Relaxed structures: amorphous SiO2/HfO2 with an oxide layer of 50% Ac and 50% Pm

Each slab has the added oxide between SiO2 below and HfO2 above. Learned potentials melted, quenched and relaxed it. DFT then relaxed only its middle, for up to 12 steps.

A slab (Ac4Hf24O108Pm4Si24), relaxed in r2SCAN:
164
Lattice="10.5 0 0 0 10.5 0 0 0 30" pbc="T T F"
O 1.267 0.123 5.398
O 0.49 7.967 5.502
O 6.557 0.323 5.592
O 2.345 2.781 5.57
O 9.202 10.196 5.639
O 3.813 0.568 5.71
O 9.549 5.747 5.891
Si 2.338 1.19 6.027
O 5.148 8.707 5.999
Si 0.176 9.542 5.97
O 1.743 5.409 6.055
O 7.135 4.186 6.216
O 4.388 4.452 6.283
Si 0.481 6.482 6.288
O 7.004 6.656 6.311
Si 5.132 10.328 6.255
Si 2.765 4.144 6.425
Si 7.849 10.387 6.523
Si 8.097 5.47 6.592
Si 6.256 7.944 6.93
Si 5.749 4.013 7.106
O 7.51 8.94 7.194
O 1.971 1.234 7.611
O 0.181 9.492 7.584
O 5.652 2.505 7.66
O 7.8 0.941 7.785
O 5.297 0.058 7.881
O 0.517 6.892 7.862
O 2.685 3.723 7.995
O 8.501 5.274 8.167
O 5.387 7.601 8.261
Si 6.307 1.23 8.432
O 5.978 4.854 8.497
Si 2.272 2.344 8.741
Si 0.326 8.301 8.652
Si 7.32 5.083 9.345
O 9.436 8.35 9.501
O 0.967 2.938 9.607
O 1.63 8.4 9.656
Si 5.705 7.595 9.828
O 6.61 1.298 10.008
O 3.08 2.112 10.186
O 6.624 6.309 10.233
O 6.786 8.743 10.225
O 7.5 3.937 10.384
O 4.26 7.79 10.493
Si 8.361 8.62 10.68
Si 2.7 8.208 10.908
Si 1.893 3.078 10.954
O 8.478 10.12 11.294
Si 7.517 0.936 11.387
O 2.787 4.328 11.477
O 8.658 2.105 11.691
O 8.598 7.38 11.707
O 9.698 4.728 11.792
O 2.252 6.886 11.78
O 2.82 9.514 11.803
Ac 5.686 3.716 11.963
O 0.826 2.688 12.15
Si 9.701 3.162 12.281
O 6.33 1.038 12.464
Si 2.966 5.645 12.535
Si 8.825 5.952 12.483
O 4.556 5.795 12.853
O 7.417 5.31 12.955
Ac 4.216 10.333 13.496
O 3.825 2.438 13.571
O 9.611 6.475 13.79
O 9.563 3.173 13.91
O 2.258 5.247 13.924
Pm 6.347 6.907 14.418
O 9.327 10.005 14.527
Pm 1.495 3.148 14.565
O 5.986 3.446 14.603
O 4.34 8.181 14.885
O 6.727 9.309 14.916
Si 4.63 2.653 14.993
O 1.988 0.953 15.2
O 7.562 1.391 15.235
Hf 7.989 3.325 15.224
Si 10.171 6.576 15.291
Si 7.972 10.327 15.314
O 1.021 7.476 15.377
O 4.721 1.193 15.773
O 0.107 5.066 15.765
O 7.595 5.242 15.777
O 3.599 3.433 16.001
Ac 3.049 6.321 16.063
O 9.051 7.319 16.228
Ac 0.417 9.665 16.235
O 5.791 6.848 16.635
Pm 5.291 9.178 16.812
Hf 2.872 1.453 16.95
O 1.298 2.825 16.868
O 3.057 9.811 16.934
O 8.876 3.126 17.008
O 8.28 10.052 16.962
Hf 7.689 6.323 17.457
Hf 0.2 4.273 17.664
O 1.887 5.282 18.042
O 1.368 0.699 18.33
O 1.33 8.199 18.336
O 9.621 5.986 18.504
O 6.968 8.115 18.528
O 6.786 1.242 18.598
O 7.23 4.591 18.56
O 3.993 0.829 18.875
Hf 8.267 2.688 18.902
O 4.338 8.584 19.015
Hf 2.648 9.599 18.973
Hf 8.037 9.905 18.99
O 10.177 3.225 19.332
O 9.18 0.963 19.628
Hf 0.192 7.276 19.634
O 9.433 8.762 19.703
O 4.694 3.272 19.894
O 4.699 6.089 19.885
Pm 2.809 4.696 19.99
Hf 5.457 1.412 20.092
Hf 0.631 1.345 20.158
Hf 6.115 4.714 20.227
Hf 5.756 7.888 20.205
O 6.586 9.9 20.537
O 1.89 2.75 20.711
O 7.111 2.874 20.659
O 7.103 6.444 20.725
O 1.662 6.485 20.718
O 1.729 10.123 20.676
O 0.437 1.168 22.334
O 5.683 1.174 22.339
O 0.428 4.672 22.337
O 5.68 4.668 22.324
O 0.43 8.163 22.339
O 5.683 8.164 22.332
O 2.961 1.167 22.532
O 8.209 1.171 22.527
O 2.954 4.668 22.526
O 8.207 4.671 22.536
O 2.958 8.166 22.527
O 8.209 8.172 22.54
Hf 1.844 2.917 22.817
Hf 7.093 2.921 22.817
Hf 1.84 6.418 22.821
Hf 7.095 6.42 22.817
Hf 1.845 9.917 22.818
Hf 7.096 9.921 22.823
Hf 4.429 1.168 23.922
Hf 9.68 1.17 23.916
Hf 4.431 4.667 23.909
Hf 9.678 4.669 23.925
Hf 4.429 8.165 23.915
Hf 9.681 8.169 23.926
O 0.473 2.921 24.289
O 3.282 2.919 24.343
O 5.723 2.924 24.29
O 8.531 2.918 24.346
O 0.472 6.42 24.299
O 3.282 6.417 24.342
O 5.722 6.414 24.285
O 0.474 9.919 24.289
O 3.283 9.916 24.346
O 5.722 9.917 24.29
O 8.531 6.42 24.351
O 8.534 9.926 24.351

A slab (Ac4Hf24O108Pm4Si24), relaxed in r2SCAN:
164
Lattice="10.5 0 0 0 10.5 0 0 0 30" pbc="T T F"
O 7.506 3.908 5.284
O 5.923 6.235 5.474
O 10.264 2.8 5.561
Si 6.281 4.722 6.045
Si 8.931 3.667 6.07
O 4.933 3.802 6.117
O 3.517 6.931 6.103
O 5.306 8.948 6.116
O 1.143 0.468 6.192
O 2.437 2.69 6.198
Si 5.055 7.336 6.339
O 4.754 1.205 6.409
O 9.44 5.187 6.38
Si 0.943 2.064 6.477
O 1.452 8.335 6.598
Si 3.985 2.627 6.746
O 1.377 5.684 6.923
Si 2.263 7.018 7.106
Si 4.836 10.209 7.074
Si 1.723 9.815 7.176
O 8.547 2.899 7.453
O 6.855 5.044 7.534
O 3.308 9.922 7.502
Si 10.419 5.594 7.601
O 5.298 7.05 7.927
O 0.447 2.175 8.046
O 3.798 2.827 8.351
O 10.167 6.987 8.378
O 5.816 10.239 8.38
Si 6.586 6.3 8.519
Si 9.658 3 8.632
O 7.691 7.498 8.584
O 1.031 9.946 8.598
O 2.628 7.058 8.686
O 10.247 4.505 8.784
Si 9.091 7.554 9.423
Si 4.045 6.991 9.703
O 5.615 6.083 9.831
O 9.529 9.071 9.765
Si 3.773 2.425 9.942
O 4.288 8.588 9.926
Si 5.132 9.998 9.891
O 4.29 0.898 10.125
O 9.022 2.57 10.057
Si 0.604 9.587 10.078
O 2.226 2.376 10.465
O 0.247 0.555 10.773
O 4.519 3.607 10.78
O 8.907 6.854 10.849
O 3.455 6.115 10.984
O 1.435 8.701 11.049
O 6.214 9.841 11.015
Si 1.228 1.652 11.484
Si 9.158 3.054 11.628
Si 4.349 4.946 11.749
Ac 8.314 10.192 11.739
O 8.76 4.558 11.833
O 0.205 2.788 12.069
O 5.736 5.666 12.268
Si 9.152 6.082 12.268
O 8.12 2.132 12.484
O 1.95 0.827 12.656
O 0.088 6.134 12.937
O 3.658 4.422 13.149
O 9.614 8.806 13.068
O 7.98 6.484 13.351
Ac 1.525 8.642 13.528
O 4.308 1.785 13.554
Si 6.367 6.242 13.65
Si 2.841 1.198 14.029
O 7.579 0.166 14.118
Si 7.919 1.765 14.15
O 5.965 7.644 14.37
Ac 1.519 4.829 14.461
O 3.169 10.243 14.652
O 9.296 2.215 14.772
O 6.644 2.428 14.83
Hf 4.857 3.35 14.753
O 5.925 5.133 14.751
O 1.895 2.23 14.858
O 2.593 6.895 14.971
Pm 8.62 8.445 15.018
Pm 5.422 10.49 15.578
O 0.032 9.723 15.7
O 9.777 6.632 15.996
O 3.734 4.417 16.118
Pm 4.558 6.673 16.09
Pm 0.158 1.507 16.3
O 4.421 1.969 16.312
O 0.267 4.175 16.529
O 7.295 9.365 16.62
O 8.078 4.541 16.675
Si 9.514 5.235 16.734
O 4.486 8.837 16.835
Hf 3.766 3.164 17.787
Ac 0.585 8.889 17.923
O 1.869 2.244 17.998
O 5.999 5.61 18.17
O 9.347 0.176 18.279
O 5.817 0.271 18.401
O 9.364 2.776 18.39
O 5.797 3.006 18.377
O 9.691 5.415 18.396
O 2.421 4.797 18.491
O 2.527 10.167 18.5
Hf 7.454 4.067 18.554
Hf 7.591 9.526 18.562
Hf 4.344 9.289 18.75
Hf 0.626 3.77 18.759
O 8.869 8.009 18.943
O 3.757 7.382 19.172
O 6.136 8.331 19.436
O 3.865 2.356 19.753
O 0.884 7.426 19.787
Hf 5.716 6.442 19.89
Hf 2.237 1.068 19.956
Hf 9.337 1.361 19.978
Hf 5.79 1.558 19.973
Hf 2.44 6.115 19.997
Hf 9.572 6.56 20.049
O 7.57 2.598 20.128
O 0.646 2.421 20.251
O 7.627 5.448 20.272
O 7.649 0.049 20.416
O 0.545 10.409 20.442
O 0.594 5.041 20.471
O 4.203 5.22 20.538
O 4.155 10.445 20.51
O 2.374 1.124 22.119
O 5.875 1.128 22.119
O 9.375 1.123 22.12
O 2.373 6.372 22.103
O 5.871 6.376 22.102
O 9.377 6.372 22.106
O 2.374 3.842 22.304
O 5.876 3.847 22.306
O 9.378 3.842 22.302
O 2.373 9.097 22.31
O 5.876 9.101 22.314
O 9.374 9.097 22.31
Hf 0.626 4.959 22.585
Hf 4.124 4.958 22.584
Hf 7.628 4.958 22.583
Hf 0.624 10.211 22.602
Hf 4.124 10.211 22.601
Hf 7.626 10.212 22.603
Hf 2.375 2.374 23.701
Hf 5.876 2.376 23.701
Hf 9.377 2.376 23.701
Hf 2.373 7.618 23.692
Hf 5.874 7.618 23.692
Hf 9.374 7.62 23.694
O 0.628 1.077 24.078
O 4.126 1.077 24.077
O 7.626 1.079 24.078
O 0.625 3.521 24.12
O 4.124 3.519 24.117
O 7.628 3.521 24.116
O 0.627 6.322 24.062
O 4.123 6.321 24.06
O 7.623 6.324 24.056
O 0.622 8.764 24.123
O 4.122 8.762 24.122
O 7.625 8.764 24.125

A slab (Ac4Hf24O108Pm4Si24), relaxed in r2SCAN:
164
Lattice="10.5 0 0 0 10.5 0 0 0 30" pbc="T T F"
O 0.204 5.249 5.454
O 2.096 7.242 5.587
O 9.776 2.42 5.708
O 10 7.893 5.809
O 7.37 8.236 5.792
O 7.091 1.838 5.854
O 4.869 7.239 5.923
O 8.949 10.359 5.918
Si 0.604 6.722 6.074
Si 8.625 1.405 6.34
Si 10.411 3.842 6.291
Si 3.409 7.758 6.432
Si 8.78 8.806 6.39
O 4.255 3.054 6.459
O 3.461 9.398 6.456
Si 6.324 7.329 6.644
Si 5.748 2.313 6.742
O 7.015 5.874 6.834
O 1.421 3.504 6.873
O 9.135 4.276 7.203
O 5.224 0.851 7.263
O 2.651 1.291 7.45
Si 2.862 2.906 7.38
Si 3.783 0.12 7.487
O 6.499 3.457 7.614
Si 7.624 4.631 7.658
O 0.657 6.54 7.692
O 3.221 7.095 7.91
O 8.755 1.414 7.983
O 8.639 8.682 8.039
O 6.136 8.044 8.108
Si 1.826 6.92 8.733
O 3.176 3.6 8.839
O 3.758 9.966 8.948
Si 7.291 8.768 8.998
O 7.843 4.937 9.221
O 7.026 10.352 9.246
Si 8.059 1.124 9.434
O 1.539 8.38 9.402
O 0.257 3.992 9.749
O 2.097 5.83 9.885
O 7.143 2.248 10.038
Si 1.901 4.187 9.994
Si 2.523 9.57 9.953
O 1.541 0.335 10.192
Si 9.279 4.885 10.171
O 9.369 0.779 10.358
O 7.48 8.046 10.427
O 9.863 6.329 10.452
Ac 4.96 2.492 10.812
Si 0.259 0.762 11.133
O 2.617 3.64 11.298
O 3.091 8.967 11.321
O 8.606 4.186 11.485
O 0.657 2.114 11.917
Si 7.023 7.761 11.968
O 5.412 7.909 11.959
Ac 0.777 7.335 12.069
O 5.788 4.226 12.221
O 0.117 10.115 12.296
O 5.592 0.693 12.374
Si 7.378 4.62 12.472
O 7.367 6.261 12.488
Si 3.957 8.225 12.542
O 3.161 1.404 12.741
O 3.139 6.886 12.898
O 7.729 8.737 13.047
Si 1.802 2.293 13.09
Si 4.379 0.532 13.457
O 4.02 9.43 13.644
O 9.991 6.776 13.799
O 2.129 3.61 13.942
O 7.698 3.874 13.856
Si 0.395 10.287 13.938
Pm 4.223 4.977 14.142
O 1.349 9.049 14.207
Pm 7.127 0.372 14.303
O 1.036 1.279 14.257
O 9.488 10.061 14.713
O 4.975 1.043 14.837
Hf 8.762 7.843 14.79
O 4.63 6.902 15.152
O 7.18 9.084 15.728
Hf 7.843 3.708 15.813
O 9.724 4.403 15.832
O 7.74 6.459 15.819
O 8.107 1.738 15.945
O 5.852 4.369 15.896
Pm 1.279 3.418 16.23
Ac 2.374 8.551 16.322
O 3.45 4.14 16.387
Hf 5.984 7.522 16.454
O 9.885 7.851 16.528
O 4.66 8.965 17.12
Pm 9.068 10.292 17.137
Si 4.845 4.444 17.203
Hf 9.519 5.923 17.256
O 1.016 10.228 17.398
O 7.946 4.613 17.726
O 4.651 6.013 17.745
O 0.733 5.022 17.85
O 1.344 2.418 18.196
O 6.74 7.841 18.347
O 5.537 3.575 18.418
O 7.124 0.108 18.528
O 1.756 7.488 18.474
Hf 5.165 9.491 18.974
O 3.633 0.332 19.172
Hf 1.379 0.569 19.189
O 9.776 0.761 19.162
O 9.306 6.638 19.176
Hf 3.225 6.4 19.25
O 3.084 4.402 19.476
Hf 0.944 3.914 19.641
Hf 7.575 3.972 19.597
O 9.465 3.683 19.749
O 4.319 7.917 19.785
Hf 7.623 7.53 20.026
Hf 0.376 7.713 20.074
Hf 8.142 0.353 20.188
Ac 4.245 2.49 20.247
O 9.136 8.922 20.173
O 7.02 2.186 20.515
O 7.019 5.65 20.544
O 1.397 5.938 20.55
O 1.355 9.391 20.489
O 1.684 2.202 20.603
O 6.67 9.304 20.632
O 0.112 0.498 22.244
O 5.361 0.497 22.245
O 0.112 3.996 22.241
O 5.361 3.997 22.247
O 0.11 7.502 22.243
O 5.361 7.496 22.243
O 2.64 0.501 22.438
O 7.89 0.494 22.444
O 2.64 4 22.44
O 7.888 3.993 22.44
O 2.639 7.502 22.435
O 7.889 7.498 22.442
Hf 6.774 2.244 22.73
Hf 1.526 2.25 22.726
Hf 6.775 5.746 22.729
Hf 1.525 5.752 22.724
Hf 6.775 9.247 22.729
Hf 1.522 9.251 22.724
Hf 4.109 0.498 23.83
Hf 9.362 0.496 23.832
Hf 4.111 3.999 23.831
Hf 9.362 3.995 23.827
Hf 4.109 7.5 23.827
Hf 9.361 7.499 23.829
O 0.157 2.25 24.2
O 5.406 2.247 24.203
O 0.158 5.751 24.197
O 5.407 5.751 24.203
O 5.4 9.247 24.197
O 0.153 9.251 24.199
O 8.215 2.247 24.257
O 2.964 2.251 24.255
O 8.217 5.745 24.252
O 2.965 5.752 24.25
O 8.21 9.247 24.262
O 2.958 9.251 24.254

A slab (Ac4Hf24O108Pm4Si24), relaxed in r2SCAN:
164
Lattice="10.5 0 0 0 10.5 0 0 0 30" pbc="T T F"
O 7.592 0.254 5.445
O 5.003 0.852 5.436
O 8.409 8.034 5.451
O 2.281 0.068 5.722
O 10.147 10.115 5.671
O 7.334 5.437 5.823
O 4.732 4.597 5.885
O 6.743 2.852 5.991
Si 8.635 9.6 5.973
Si 6.46 1.243 6.106
Si 3.574 0.929 6.234
O 3.147 2.494 6.189
O 2.041 4.934 6.159
O 9.927 5.965 6.256
Si 8.407 6.592 6.281
Si 6.264 4.363 6.441
Si 3.355 4.049 6.574
Si 0.918 10.482 6.62
Si 0.693 5.272 7.027
O 0.814 1.424 7.342
O 8.428 9.501 7.582
O 3.861 0.274 7.71
O 6.341 0.931 7.698
O 0.218 3.897 7.691
O 7.872 6.981 7.773
O 0.94 9.397 7.824
O 5.873 8.886 7.889
O 6.105 4.55 8.072
O 3.555 4.084 8.2
O 1.153 6.205 8.254
Si 7.405 8.448 8.278
Si 0.314 2.493 8.433
Si 5.293 10.36 8.351
O 9.287 2.164 8.826
Si 4.897 4.13 9.113
Si 0.573 9.502 9.415
O 1.319 2.454 9.718
O 9.659 10.25 9.653
Si 0.841 6.442 9.822
O 5.232 0.132 9.945
O 5.308 2.754 9.854
O 7.524 8.631 9.862
Si 9.057 1.189 10.117
O 4.647 5.322 10.141
O 0.666 8.041 10.051
O 9.977 5.776 10.344
O 1.609 10.408 10.345
O 3.87 7.918 10.502
O 7.526 1.266 10.645
Si 5.894 1.481 10.653
O 2.1 5.956 10.726
Si 3.688 6.385 10.893
Si 1.219 1.413 10.982
O 8.107 4.029 11.184
O 10.102 1.541 11.365
O 7.635 6.63 11.45
Si 7.778 8.25 11.424
Si 8.787 5.444 11.45
Pm 3.726 9.623 11.857
O 5.321 1.424 12.141
O 9.153 8.671 12.1
O 2.28 1.526 12.157
O 6.554 9.066 12.235
O 4.095 6.172 12.434
O 9.445 5.413 12.946
Ac 7.924 3.037 13.282
O 2.52 8.459 13.374
O 5.557 4.126 13.491
Ac 0.163 7.572 13.538
Pm 3.826 2.462 13.593
Si 6.445 9.728 13.743
Si 4.554 5.381 13.75
O 4.842 9.651 14.015
O 7.193 0.651 14.083
O 3.204 4.583 14.287
O 9.642 1.741 14.736
O 4.976 6.571 14.781
O 7.275 8.865 14.847
Hf 3.531 8.245 15.137
O 10.043 9.322 15.097
O 4.475 1.92 15.648
Hf 8.544 0.023 15.672
O 1.73 2.237 15.812
O 7.526 3.872 15.753
O 1.958 7.106 15.778
Si 0.102 2.099 15.98
O 2.681 9.848 15.971
O 9.04 6.082 16.082
Pm 6.903 7.142 16.192
O 10.158 3.638 16.541
Ac 2.374 4.755 16.532
Si 8.749 4.583 16.596
Hf 6.038 2.533 16.776
Hf 3.084 0.967 17.023
O 7.684 1.452 16.976
O 5.012 4.314 17.045
O 4.748 7.936 17.023
O 10.269 0.957 17.081
Ac 0.556 8.786 17.183
O 8.353 9.185 17.284
O 4.953 0.745 17.763
O 8.29 4.582 18.158
O 3.044 2.77 18.311
O 3.419 5.908 18.521
O 7.069 7.25 18.486
O 2.151 10.32 18.516
O 6.078 2.702 18.938
Hf 5.002 7.486 18.943
Hf 4.726 4.209 19.009
Pm 8.917 2.274 19.074
Hf 8.002 9.111 19.276
O 9.937 9.695 19.394
O 5.823 9.256 19.527
Hf 5.515 0.731 19.639
O 1.121 4.446 19.551
O 1.183 7.807 19.609
O 5.823 5.629 19.815
O 7.608 0.604 19.86
Hf 7.835 5.79 19.953
Hf 2.031 2.743 20.08
Hf 2.139 6.173 20.1
O 0.569 1.392 20.159
Hf 1.213 9.882 20.192
O 3.709 0.991 20.524
O 3.694 7.576 20.524
O 8.664 7.56 20.483
O 3.474 4.219 20.604
O 8.774 4.176 20.583
O 2.264 2.508 22.177
O 7.513 2.511 22.189
O 2.261 6.012 22.182
O 7.509 6.014 22.194
O 2.26 9.503 22.177
O 7.507 9.507 22.19
O 4.793 2.507 22.379
O 10.04 2.509 22.383
O 4.792 6.008 22.375
O 10.038 6.009 22.382
O 4.789 9.505 22.384
O 10.036 9.505 22.387
Hf 3.679 0.756 22.661
Hf 8.928 0.757 22.672
Hf 3.678 4.257 22.66
Hf 8.925 4.258 22.675
Hf 3.675 7.755 22.663
Hf 8.922 7.757 22.677
Hf 1.018 2.505 23.766
Hf 6.263 2.506 23.772
Hf 1.012 6.006 23.768
Hf 6.257 6.006 23.776
Hf 1.016 9.503 23.767
Hf 6.261 9.505 23.776
O 2.311 0.753 24.131
O 7.558 0.759 24.143
O 2.311 4.253 24.135
O 7.557 4.254 24.15
O 2.311 7.759 24.142
O 5.116 0.758 24.195
O 10.371 0.757 24.195
O 5.114 4.259 24.192
O 10.37 4.259 24.197
O 5.114 7.753 24.195
O 7.557 7.761 24.155
O 10.368 7.754 24.199

A slab (Ac4Hf24O108Pm4Si24), relaxed in r2SCAN:
164
Lattice="10.5 0 0 0 10.5 0 0 0 30" pbc="T T F"
O 1.678 7.81 5.334
O 2.26 10.498 5.567
O 1.025 2.388 5.777
O 1.518 5.007 5.832
O 9.948 6.637 5.799
O 4.038 8.484 5.986
O 7.526 5.428 6.105
Si 1.042 6.544 6.115
Si 2.509 8.99 6.092
Si 2.102 1.363 6.442
O 3.497 2.172 6.432
O 5.747 3.474 6.507
O 9.637 4.157 6.525
O 5.216 6.1 6.467
O 5.687 0.768 6.592
Si 0.705 3.779 6.551
Si 9.001 5.64 6.654
Si 4.978 2.168 7.046
Si 6.244 4.941 6.952
Si 4.938 7.596 6.994
O 6.199 8.6 7.267
O 2.074 9.091 7.645
O 1.365 6.654 7.714
Si 6.011 10.142 7.733
O 1.629 1.094 7.99
O 8.922 6.267 8.145
O 0.963 3.523 8.154
O 7.383 0.137 8.401
O 9.574 1.588 8.45
O 4.189 7.248 8.363
O 6.573 4.87 8.559
Si 1.471 7.997 8.64
O 4.911 2.234 8.689
Si 0.591 2.062 8.794
O 4.709 10.22 8.759
O 10.448 8.305 9.067
Si 8.236 1.189 9.269
O 7.332 2.475 9.431
Si 9.255 7.271 9.417
Si 4.561 1.017 9.717
Si 6.954 3.964 9.862
Si 3.931 7.374 9.954
O 2.361 7.822 9.989
O 8.142 8.309 10.036
O 0.805 2.137 10.375
O 3.173 1.157 10.498
O 8.588 0.4 10.648
O 8.276 4.434 10.611
O 4.007 5.906 10.622
O 9.733 6.482 10.731
O 4.937 8.383 10.732
O 5.638 0.609 10.87
O 5.665 3.881 10.861
O 2.903 3.619 11.205
Si 8.383 9.402 11.247
Si 2.148 2.158 11.269
Si 4.287 4.506 11.423
Si 5.471 9.664 11.615
Si 9.16 5.295 11.707
O 6.978 9.281 12.107
O 10.486 4.664 12.315
O 9.605 9.16 12.283
O 1.772 1.672 12.743
O 1.783 9.089 12.71
O 4.396 9.906 12.784
O 8.061 5.576 12.869
Pm 1.951 5.73 12.94
O 4.272 4.798 12.984
O 3.591 7.434 13.322
Si 0.318 9.132 13.396
Si 3.224 8.979 13.538
Ac 5.945 6.697 13.941
Si 0.912 1.567 14.187
Pm 8.162 3.468 14.205
O 10.055 2.37 14.256
O 0.076 7.81 14.302
O 0.305 10.485 14.305
O 6.879 1.591 14.51
O 1.404 5.317 14.916
O 3.226 9.586 15.01
Ac 4.515 1.424 15.187
O 2.044 2.024 15.244
O 6.283 8.775 15.152
O 6.71 4.812 15.404
Ac 8.073 10.221 15.669
O 9.417 4.717 15.929
Hf 10.433 6.49 15.885
O 4.572 6.371 15.962
Pm 2.139 3.999 16.644
O 4.38 3.469 16.654
Hf 5.576 5.023 16.942
O 8.929 7.454 16.867
O 8.225 1.854 17.029
Ac 4.627 8.604 16.992
O 1.355 6.59 17.226
O 4.424 0.554 17.398
Hf 9.059 3.556 17.526
O 0.443 2.846 17.655
O 6.946 9.963 17.893
O 6.152 6.892 18.228
O 7.157 4.563 18.347
Hf 8.133 6.676 18.517
O 9.804 0.021 18.635
O 2.808 4.842 18.733
O 9.7 5.271 18.663
Hf 7.865 0.847 18.916
O 2.631 1.952 19.118
Hf 1.927 6.725 19.141
O 3.547 7.801 19.189
Hf 4.551 1.233 19.261
Hf 0.644 1.491 19.286
O 6.395 2.169 19.295
O 9.172 2.631 19.509
O 0.373 7.817 19.64
O 8.06 7.956 19.994
Hf 6.256 4.045 20.325
Hf 9.787 9.264 20.33
Hf 2.733 3.721 20.363
Hf 9.926 4.308 20.417
Pm 5.618 8.044 20.425
O 4.779 10.29 20.522
O 4.527 2.905 20.584
O 0.84 0.099 20.747
O 0.908 2.898 20.685
O 4.926 5.498 20.73
O 8.173 0.108 20.772
O 8.039 5.083 20.821
O 1.225 5.4 20.754
O 2.855 4.062 22.447
O 6.357 4.062 22.448
O 9.857 4.064 22.45
O 2.857 9.312 22.435
O 6.354 9.315 22.436
O 9.857 9.318 22.434
O 2.856 1.339 22.63
O 6.356 1.339 22.634
O 9.856 1.343 22.631
O 2.857 6.586 22.641
O 6.357 6.587 22.64
O 9.857 6.589 22.63
Hf 1.105 0.224 22.917
Hf 4.605 0.223 22.916
Hf 8.106 0.226 22.916
Hf 1.105 5.472 22.93
Hf 4.606 5.473 22.931
Hf 8.107 5.472 22.932
Hf 2.856 2.805 24.026
Hf 6.356 2.805 24.028
Hf 9.856 2.805 24.03
Hf 2.857 8.061 24.022
Hf 6.357 8.061 24.022
Hf 9.857 8.06 24.017
O 1.106 1.655 24.448
O 4.604 1.656 24.446
O 1.107 4.098 24.402
O 4.605 4.098 24.401
O 8.105 4.098 24.404
O 1.105 9.351 24.388
O 4.604 9.352 24.389
O 8.103 9.351 24.385
O 8.106 1.656 24.45
O 1.101 6.911 24.452
O 4.607 6.911 24.455
O 8.11 6.912 24.452

A slab (Ac4Hf24O108Pm4Si24), relaxed in r2SCAN:
164
Lattice="10.5 0 0 0 10.5 0 0 0 30" pbc="T T F"
O 0.426 2.668 5.393
O 3.056 2.138 5.516
O 5.72 2.302 5.458
O 8.345 2.953 5.546
O 6.562 4.777 6.024
Si 6.883 3.196 6.154
Si 4.426 1.811 6.306
Si 1.737 2.535 6.349
Si 9.728 3.36 6.254
O 4.343 6.039 6.348
O 10.031 4.957 6.379
O 3.531 8.483 6.427
O 1.696 6.511 6.527
O 4.562 0.267 6.683
Si 3.181 6.99 6.928
O 1.871 3.975 7.118
Si 5.746 5.693 7.073
Si 0.891 5.282 7.219
O 1.403 1.349 7.425
Si 4.098 9.515 7.549
O 6.633 6.939 7.561
O 4.299 2.592 7.729
O 6.863 2.815 7.748
O 9.836 2.84 7.808
O 9.449 0.381 8.283
Si 0.095 1.511 8.381
O 5.412 4.876 8.434
O 10.307 8.16 8.38
O 5.341 8.984 8.439
Si 5.512 3.273 8.548
O 3.284 7.019 8.563
O 7.892 8.933 8.61
O 2.936 9.624 8.701
O 0.522 5.616 8.757
Si 6.588 8.017 8.765
Si 9.368 9.412 8.894
Si 0.249 7.046 9.483
Si 2.939 8.233 9.592
O 0.503 1.704 9.911
O 5.589 2.63 10.013
O 6.548 7.447 10.275
O 1.556 7.665 10.254
O 9.755 9.592 10.443
O 9.737 6.998 10.795
O 3.95 8.326 10.799
Si 0.369 2.184 11.477
Si 5.838 2.493 11.627
O 10.494 3.743 11.552
Si 9.629 8.536 11.642
Si 6.751 7.774 11.851
O 7.066 1.486 12.012
O 1.804 1.749 12.115
O 6.231 3.961 12.13
O 9.682 1.327 12.231
O 8.095 8.65 12.172
O 4.438 2.006 12.289
Pm 8.569 4.605 12.375
Si 4.014 8.67 12.392
O 5.654 8.733 12.604
O 3.351 10.116 12.57
O 6.924 6.471 12.732
Si 3.133 1.205 12.822
O 0.182 8.606 12.783
Pm 1.184 6.599 12.937
Si 8.321 1.477 13.12
O 3.417 7.456 13.225
O 2.502 4.724 13.545
O 9.658 5.869 13.747
O 8.327 2.91 13.904
Ac 5.092 5.183 13.902
O 8.115 0.341 14.26
O 3.04 1.379 14.424
Pm 7.566 8.633 14.781
Si 2.096 4.907 15.081
O 1.414 6.4 15.292
O 5.57 3.326 15.395
O 0.976 0.218 15.751
Si 2.498 0.732 15.811
O 1.058 3.923 15.795
O 6.911 6.339 15.779
O 3.534 5.043 15.868
O 9.409 8.334 15.992
O 6.208 9.925 16.124
Ac 9.489 5.666 16.175
O 3.474 9.979 16.236
Ac 7.415 1.865 16.345
O 2.576 1.996 16.845
Hf 4.263 3.286 16.918
O 4.885 7.828 16.907
Si 4.883 9.473 16.927
Hf 10.298 9.764 17.048
O 9.409 3.244 17.262
O 5.271 1.677 17.546
Ac 2.617 6.855 17.542
Hf 6.17 6.209 17.65
Hf 0.845 3.088 17.694
O 8.58 10.152 17.946
O 5.697 4.315 18.005
O 0.595 5.49 18.201
O 0.897 8.722 18.237
O 3.048 4.364 18.263
O 0.511 1.128 18.487
O 7.962 6.007 18.472
O 4.74 9.822 18.539
O 4.661 6.39 19.108
O 7.353 1.535 19.19
Hf 5.175 1.282 19.503
O 0.867 3.392 19.709
O 7.095 8.26 19.739
O 3.578 2.361 19.772
Hf 7.954 10.196 19.811
Hf 4.314 4.302 19.964
Hf 0.788 5.42 20.149
O 2.251 7.337 20.062
Pm 4.659 8.313 20.264
Hf 0.904 8.74 20.286
Hf 0.706 1.541 20.409
Hf 7.869 3.245 20.408
Hf 8.038 6.611 20.368
O 10.007 7.218 20.421
O 5.888 2.936 20.512
O 9.769 10.084 20.721
O 9.343 2.041 20.845
O 9.302 4.856 20.77
O 6.437 5.33 20.818
O 2.165 10.324 20.767
O 6.03 10.359 20.814
O 2.64 4.966 20.909
O 0.826 3.629 22.482
O 4.329 3.63 22.479
O 7.836 3.627 22.482
O 0.826 8.881 22.471
O 4.328 8.882 22.472
O 7.832 8.876 22.474
O 0.826 0.908 22.666
O 4.33 0.908 22.668
O 7.829 0.904 22.663
O 0.824 6.155 22.674
O 4.326 6.154 22.675
O 7.829 6.154 22.674
Hf 2.574 5.04 22.965
Hf 6.077 5.042 22.966
Hf 9.576 5.037 22.969
Hf 2.576 10.293 22.952
Hf 6.078 10.291 22.956
Hf 9.578 10.287 22.952
Hf 0.826 2.372 24.061
Hf 4.329 2.376 24.061
Hf 7.83 2.369 24.061
Hf 0.825 7.629 24.058
Hf 4.325 7.63 24.058
Hf 7.827 7.627 24.061
O 2.579 3.667 24.436
O 6.076 3.668 24.436
O 9.578 3.664 24.444
O 2.574 8.921 24.424
O 6.073 8.922 24.43
O 9.577 8.919 24.43
O 2.577 1.226 24.48
O 6.082 1.226 24.484
O 9.576 1.221 24.482
O 2.574 6.48 24.488
O 6.077 6.482 24.488
O 9.575 6.478 24.491
